Relaxed crystal structures

K2TeSe3 (P21/c), relaxed in r2SCAN+rVV10:
{"group": "P2_1/c", "cell": {"a": 6.455, "b": 14.21, "c": 8.778, "beta": 103.19}, "sites": [["K", "4e", 0.2605, 0.4133, 0.5967], ["K", "4e", 0.2605, 0.7498, 1.0689], ["Te", "4e", 0.26, 0.4293, 0.1274], ["Se", "4e", 0.2148, 0.5665, 0.3004], ["Se", "4e", 0.6531, 0.4118, 0.1658], ["Se", "4e", 0.177, 0.2855, 0.2731]]}

Al2TeSe (P63mc), relaxed in r2SCAN+rVV10:
{"group": "P6_3mc", "cell": {"a": 3.917, "c": 16.934}, "sites": [["Al", "2b", "1/3", "2/3", 0.0638], ["Al", "2b", "1/3", "2/3", 0.2154], ["Se", "2b", "1/3", "2/3", 0.5008], ["Te", "2b", "1/3", "2/3", 0.7947]]}

Zn2TeSe (Pna21), relaxed in r2SCAN+rVV10:
{"group": "Pna2_1", "cell": {"a": 7.159, "b": 8.264, "c": 6.806}, "sites": [["Te", "4a", 0.0869, 0.1236, 0], ["Se", "4a", 0.0783, 0.6262, -0.0002], ["Zn", "4a", 0.0964, 0.1357, 0.3858], ["Zn", "4a", 0.0719, 0.6142, 0.3607]]}
